Relaxed structures: Cmcm Pd3Te2(110) on Fm-3m CeO2(111)

1 cell of Pd3Te2(110) on 4 of CeO2(111), with [1-10] along [1-21]; the film is strained by +0.1% and −3.8% in the plane and +2.8% along its normal. The learned potential PET-MAD placed the film on the substrate, for up to three pairs of terminations. DFT then relaxed up to 6 Å on each side of the interface, with the rest of the substrate held and the rest of the film rigid, and the same atoms of each slab alone.

The interface (24 Ce, 48 O, 24 Pd and 16 Te atoms), relaxed in r2SCAN+rVV10:
112
Lattice="0 6.6408 0 -7.6681 0 0 0 0 46.08" pbc="T T F"
O -7.664 0.002 6.653
O -3.83 0.002 6.653
O -5.747 3.322 6.653
O -1.913 3.322 6.653
Ce -5.749 1.106 7.408
Ce -1.915 1.106 7.408
Ce -7.666 4.427 7.408
Ce -3.832 4.427 7.408
O -7.666 2.215 8.207
O -3.832 2.215 8.207
O -5.749 5.535 8.207
O -1.915 5.535 8.207
O -5.75 1.107 9.727
O -1.916 1.107 9.727
O -7.667 4.428 9.727
O -3.833 4.428 9.727
Ce -3.836 2.216 10.523
Ce -0.002 2.216 10.523
Ce -5.753 5.536 10.523
Ce -1.919 5.536 10.523
O -3.834 0 11.298
O 0 0 11.298
O -5.751 3.32 11.298
O -1.917 3.32 11.298
O -3.834 2.214 12.86
O 0 2.214 12.86
O -5.751 5.534 12.86
O -1.917 5.534 12.86
Ce -3.834 0 13.643
Ce 0 0 13.643
Ce -5.751 3.32 13.643
Ce -1.917 3.32 13.643
O -5.751 1.107 14.425
O -1.917 1.107 14.425
O -3.834 4.427 14.425
O 0 4.427 14.425
O -3.834 0 15.991
O 0 0 15.991
O -5.751 3.32 15.991
O -1.917 3.32 15.991
Ce -5.751 1.107 16.773
Ce -1.917 1.107 16.773
Ce -3.834 4.427 16.773
Ce 0 4.427 16.773
O -3.834 2.214 17.556
O 0 2.214 17.556
O -5.751 5.534 17.556
O -1.917 5.534 17.556
O -5.756 1.102 19.13
O -1.913 1.102 19.13
O -3.834 4.421 19.132
O -0.001 4.432 19.121
Ce -3.835 2.218 19.909
Ce -0.001 2.215 19.913
Ce -5.754 5.524 19.891
Ce -1.915 5.524 19.891
O -5.775 3.314 20.712
O -1.895 3.313 20.712
O -3.835 6.639 20.688
O -0.001 6.637 20.715
O -3.836 2.286 22.212
O -5.747 5.489 22.236
O -1.923 5.489 22.236
O -0.001 2.223 22.294
Ce -5.745 3.33 23.05
Ce -1.926 3.33 23.05
Ce -3.836 6.611 22.973
Ce -0.001 6.607 22.993
O -5.599 1.073 23.779
O -2.072 1.073 23.777
O -3.835 4.392 23.934
O -0.001 4.542 23.902
Te -0.005 1.661 25.727
Pd -5.287 0.519 25.896
Pd -2.391 0.52 25.895
Pd -0.005 5.578 26.111
Pd -3.84 4.771 26.163
Pd -6.239 3.36 27.136
Pd -1.442 3.361 27.131
Te -3.84 2.308 27.208
Te -5.69 5.774 28.085
Te -1.984 5.776 28.084
Te -0.007 2.655 29.289
Pd -5.245 1.65 29.536
Pd -2.431 1.639 29.526
Pd -7.666 0.047 29.881
Pd -3.843 5.875 30.154
Pd -6.277 4.369 30.74
Pd -1.413 4.399 30.734
Te -3.821 3.336 31.047
Te -1.918 0.25 32.021
Te -5.752 0.252 32.021
Te -0.009 3.802 32.992
Pd -2.418 2.734 33.304
Pd -5.221 2.768 33.3
Pd -7.657 1.253 33.797
Pd -3.846 0.379 34.06
Pd -6.267 5.538 34.546
Pd -1.406 5.546 34.548
Te -3.833 4.452 34.987
Te -5.711 1.411 35.776
Te -1.956 1.403 35.775
Te 0 4.886 36.817
Pd -5.231 3.895 37.379
Pd -2.438 3.894 37.37
Pd -0.001 2.29 37.503
Pd -3.835 1.462 37.946
Pd -6.21 6.579 38.218
Pd -1.455 6.583 38.221
Te -3.831 5.569 38.986
Te -5.878 2.252 39.476
Te -1.798 2.258 39.474

The strained slab of Cmcm Pd3Te2(110) alone (24 Pd and 16 Te atoms), relaxed in r2SCAN+rVV10:
40
Lattice="0 6.6408 0 -7.6681 0 0 0 0 28" pbc="T T F"
Te -0.006 1.753 6.877
Pd -5.342 0.773 7.771
Pd -2.34 0.775 7.767
Pd -0.006 5.937 8.039
Pd -3.84 5.093 8.211
Pd -6.291 3.474 8.54
Pd -1.391 3.476 8.537
Te -3.841 2.535 8.858
Te -5.763 5.832 9.869
Te -1.916 5.836 9.865
Te -0.007 2.748 10.772
Pd -5.252 1.689 11.136
Pd -2.425 1.682 11.125
Pd -0.001 0.157 11.608
Pd -3.843 5.893 11.869
Pd -6.278 4.392 12.375
Pd -1.414 4.422 12.369
Te -3.822 3.359 12.682
Te -5.752 0.275 13.656
Te -1.918 0.273 13.656
Te -0.009 3.825 14.627
Pd -5.221 2.791 14.935
Pd -2.418 2.757 14.939
Pd -7.658 1.276 15.432
Pd -3.846 0.402 15.695
Pd -6.268 5.561 16.181
Pd -1.406 5.569 16.183
Te -3.833 4.475 16.622
Te -5.711 1.434 17.411
Te -1.956 1.426 17.41
Te 0 4.909 18.452
Pd -5.231 3.918 19.014
Pd -2.439 3.917 19.005
Pd -0.001 2.313 19.138
Pd -3.836 1.485 19.581
Pd -6.211 6.602 19.853
Pd -1.455 6.606 19.856
Te -3.831 5.592 20.621
Te -5.878 2.275 21.111
Te -1.799 2.281 21.109

The interface (24 Ce, 48 O, 24 Pd and 16 Te atoms), relaxed in r2SCAN+rVV10:
112
Lattice="0 6.6408 0 -7.6681 0 0 0 0 48" pbc="T T F"
O -7.664 0.002 7.169
O -3.83 0.002 7.169
O -5.747 3.322 7.169
O -1.913 3.322 7.169
Ce -5.749 1.106 7.924
Ce -1.915 1.106 7.924
Ce -7.666 4.427 7.924
Ce -3.832 4.427 7.924
O -7.666 2.215 8.722
O -3.832 2.215 8.722
O -5.749 5.535 8.722
O -1.915 5.535 8.722
O -5.75 1.107 10.243
O -1.916 1.107 10.243
O -7.667 4.428 10.243
O -3.833 4.428 10.243
Ce -3.836 2.216 11.039
Ce -0.002 2.216 11.039
Ce -5.753 5.536 11.039
Ce -1.919 5.536 11.039
O -3.834 0 11.813
O 0 0 11.813
O -5.751 3.32 11.813
O -1.917 3.32 11.813
O -3.834 2.214 13.376
O 0 2.214 13.376
O -5.751 5.534 13.376
O -1.917 5.534 13.376
Ce -3.834 0 14.159
Ce 0 0 14.159
Ce -5.751 3.32 14.159
Ce -1.917 3.32 14.159
O -5.751 1.107 14.941
O -1.917 1.107 14.941
O -3.834 4.427 14.941
O 0 4.427 14.941
O -3.834 0 16.507
O 0 0 16.507
O -5.751 3.32 16.507
O -1.917 3.32 16.507
Ce -5.751 1.107 17.289
Ce -1.917 1.107 17.289
Ce -3.834 4.427 17.289
Ce 0 4.427 17.289
O -3.834 2.214 18.072
O 0 2.214 18.072
O -5.751 5.534 18.072
O -1.917 5.534 18.072
O -5.748 1.117 19.636
O -1.924 1.115 19.647
O -7.659 4.422 19.637
O -3.846 4.426 19.637
Ce -3.833 2.217 20.425
Ce -0.005 2.217 20.419
Ce -5.753 5.539 20.42
Ce -1.92 5.54 20.412
O -5.749 3.307 21.249
O -1.923 3.362 21.208
O -7.656 6.639 21.19
O -3.855 6.639 21.217
O -0.074 2.179 22.725
O -1.905 5.615 22.726
O -3.768 2.197 22.759
O -5.776 5.532 22.758
Ce -0.015 0.01 23.507
Ce -5.753 3.318 23.529
Ce -1.913 3.362 23.534
Ce -3.84 6.636 23.531
O -5.76 1.178 24.193
O -3.79 4.487 24.226
O -0.059 4.365 24.25
O -1.913 1.069 24.505
Te -6.199 5.878 26.345
Pd -1.654 1.669 26.543
Te -4.19 2.655 26.817
Pd -6.633 1.583 27.474
Pd -4.242 0.217 27.792
Pd -0.69 5.894 27.87
Te -0.753 3.256 28.433
Pd -5.891 4.269 28.426
Pd -3.109 4.437 28.497
Te -2.444 0.158 29.703
Te -6.339 0.127 29.832
Te -4.461 3.632 30.657
Pd -6.894 2.632 30.812
Pd -1.991 2.643 30.812
Pd -4.4 1.1 31.483
Pd -0.602 0.24 31.759
Pd -3.037 5.331 32.189
Pd -5.841 5.361 32.184
Te -0.581 4.298 32.497
Te -6.345 1.211 33.471
Te -2.511 1.213 33.47
Te -4.436 4.764 34.442
Pd -1.98 3.73 34.75
Pd -6.846 3.696 34.754
Pd -4.417 2.215 35.247
Pd -0.533 1.28 35.467
Pd -3.009 6.478 35.91
Pd -5.8 6.471 36.079
Te -0.579 5.387 36.409
Te -2.417 2.287 37.115
Te -6.314 2.388 37.338
Te -4.218 5.699 38.259
Pd -6.687 4.788 38.616
Pd -1.766 4.762 38.847
Pd -4.291 3.135 38.945
Pd -5.729 0.797 39.38
Pd -0.39 2.38 39.374
Pd -2.751 0.799 39.574
Te -0.336 6.503 40.347
Te -2.469 3.09 40.878

The strained slab of Cmcm Pd3Te2(110) alone (24 Pd and 16 Te atoms), relaxed in r2SCAN+rVV10:
40
Lattice="0 6.6408 0 -7.6681 0 0 0 0 28" pbc="T T F"
Te -6.342 6.076 6.642
Te -4.245 2.719 7.119
Pd -6.622 1.737 7.934
Pd -1.995 1.773 8.118
Pd -4.299 0.203 8.165
Pd -0.536 6.038 8.52
Pd -5.65 4.42 8.655
Pd -2.897 4.423 8.868
Te -0.429 3.481 9.207
Te -2.504 0.166 10.143
Te -6.322 0.276 10.373
Te -4.451 3.768 11.064
Pd -2.005 2.697 11.396
Pd -6.88 2.684 11.564
Pd -4.375 1.229 11.993
Pd -0.637 0.283 12.267
Pd -5.856 5.447 12.717
Pd -3.051 5.417 12.723
Te -0.596 4.384 13.03
Te -6.36 1.298 14.005
Te -2.526 1.3 14.004
Te -4.451 4.85 14.976
Pd -6.86 3.782 15.287
Pd -1.995 3.816 15.283
Pd -4.431 2.301 15.78
Pd -0.548 1.367 16.001
Pd -3.023 6.564 16.444
Pd -5.814 6.557 16.613
Te -0.593 5.473 16.942
Te -2.432 2.373 17.649
Te -6.329 2.474 17.872
Te -4.233 5.785 18.793
Pd -6.702 4.875 19.149
Pd -1.78 4.849 19.381
Pd -4.306 3.221 19.479
Pd -5.743 0.884 19.913
Pd -0.405 2.467 19.907
Pd -2.766 0.886 20.108
Te -0.35 6.59 20.881
Te -2.484 3.177 21.411

The interface (24 Ce, 48 O, 24 Pd and 16 Te atoms), relaxed in r2SCAN+rVV10:
112
Lattice="0 6.6408 0 -7.6681 0 0 0 0 48" pbc="T T F"
O -7.664 0.002 7.114
O -3.83 0.002 7.114
O -5.747 3.322 7.114
O -1.913 3.322 7.114
Ce -5.749 1.106 7.869
Ce -1.915 1.106 7.869
Ce -7.666 4.427 7.869
Ce -3.832 4.427 7.869
O -7.666 2.215 8.667
O -3.832 2.215 8.667
O -5.749 5.535 8.667
O -1.915 5.535 8.667
O -5.75 1.107 10.188
O -1.916 1.107 10.188
O -7.667 4.428 10.188
O -3.833 4.428 10.188
Ce -3.836 2.216 10.984
Ce -0.002 2.216 10.984
Ce -5.753 5.536 10.984
Ce -1.919 5.536 10.984
O -3.834 0 11.758
O 0 0 11.758
O -5.751 3.32 11.758
O -1.917 3.32 11.758
O -3.834 2.214 13.321
O 0 2.214 13.321
O -5.751 5.534 13.321
O -1.917 5.534 13.321
Ce -3.834 0 14.104
Ce 0 0 14.104
Ce -5.751 3.32 14.104
Ce -1.917 3.32 14.104
O -5.751 1.107 14.886
O -1.917 1.107 14.886
O -3.834 4.427 14.886
O 0 4.427 14.886
O -3.834 0 16.452
O 0 0 16.452
O -5.751 3.32 16.452
O -1.917 3.32 16.452
Ce -5.751 1.107 17.234
Ce -1.917 1.107 17.234
Ce -3.834 4.427 17.234
Ce 0 4.427 17.234
O -3.834 2.214 18.017
O 0 2.214 18.017
O -5.751 5.534 18.017
O -1.917 5.534 18.017
O -5.751 1.108 19.582
O -1.918 1.108 19.583
O -3.834 4.432 19.584
O 0 4.431 19.586
Ce -3.834 2.215 20.363
Ce 0 2.216 20.361
Ce -5.751 5.54 20.369
Ce -1.918 5.54 20.368
O -3.834 0.008 21.168
O 0 0.006 21.165
O -5.747 3.322 21.154
O -1.921 3.322 21.154
O -3.834 2.22 22.694
O 0 2.229 22.676
O -5.748 5.538 22.688
O -1.921 5.538 22.688
Ce -3.834 0.007 23.489
Ce -0.001 0.014 23.484
Ce -5.753 3.322 23.459
Ce -1.916 3.322 23.459
O -5.771 1.114 24.24
O -1.898 1.114 24.24
O -0.002 4.442 24.242
O -3.834 4.45 24.257
Te -5.831 3.835 26.843
Te -1.857 3.835 26.846
Te -3.842 0.602 27.267
Pd -6.216 6.191 27.989
Pd -1.473 6.19 27.997
Pd -3.845 4.741 28.287
Pd -0.009 3.832 28.705
Pd -5.222 2.247 28.921
Pd -2.462 2.247 28.93
Te -0.007 1.257 29.379
Te -5.745 4.769 30.499
Te -1.948 4.756 30.496
Te -3.852 1.645 31.281
Pd -6.298 0.594 31.648
Pd -1.404 0.603 31.64
Pd -3.837 5.726 32.181
Pd -0.025 4.852 32.444
Pd -2.457 3.334 32.932
Pd -5.261 3.364 32.926
Te -0.001 2.301 33.239
Te -5.766 5.855 34.213
Te -1.931 5.857 34.213
Te -3.856 2.767 35.184
Pd -6.266 1.699 35.496
Pd -1.401 1.733 35.492
Pd -3.84 0.233 36.044
Pd -0.013 5.965 36.261
Pd -5.238 4.476 36.742
Pd -2.45 4.469 36.728
Te -0.007 3.407 37.069
Te -5.797 0.371 38.026
Te -1.883 0.372 38.019
Te -3.836 3.635 38.994
Pd -6.298 2.719 39.321
Pd -1.378 2.714 39.325
Pd -3.84 1.081 39.627
Pd -0.007 0.302 39.897
Pd -5.343 5.402 40.062
Pd -2.333 5.405 40.064
Te -0.005 4.465 40.977

The strained slab of Cmcm Pd3Te2(110) alone (24 Pd and 16 Te atoms), relaxed in r2SCAN+rVV10:
40
Lattice="0 6.6408 0 -7.6681 0 0 0 0 28" pbc="T T F"
Te -5.859 3.971 6.929
Te -1.836 3.971 6.934
Te -3.845 0.728 7.431
Pd -6.213 6.301 8.173
Pd -1.483 6.3 8.183
Pd -3.848 4.837 8.401
Pd -0.013 3.948 8.846
Pd -5.231 2.38 9.058
Pd -2.46 2.378 9.069
Te -0.01 1.375 9.54
Te -5.747 4.869 10.619
Te -1.957 4.856 10.616
Te -3.858 1.759 11.405
Pd -6.302 0.695 11.806
Pd -1.411 0.706 11.797
Pd -3.843 5.837 12.316
Pd -0.031 4.963 12.579
Pd -2.462 3.445 13.067
Pd -5.267 3.475 13.061
Te -0.007 2.412 13.374
Te -5.771 5.966 14.349
Te -1.937 5.969 14.348
Te -3.862 2.878 15.32
Pd -6.271 1.81 15.631
Pd -1.406 1.844 15.628
Pd -3.845 0.345 16.179
Pd -0.018 6.077 16.396
Pd -5.244 4.587 16.877
Pd -2.455 4.581 16.863
Te -0.013 3.518 17.204
Te -5.803 0.483 18.161
Te -1.889 0.484 18.154
Te -3.842 3.746 19.13
Pd -6.304 2.83 19.456
Pd -1.384 2.825 19.461
Pd -3.846 1.192 19.762
Pd -0.012 0.413 20.032
Pd -5.349 5.513 20.197
Pd -2.338 5.517 20.199
Te -0.011 4.577 21.113
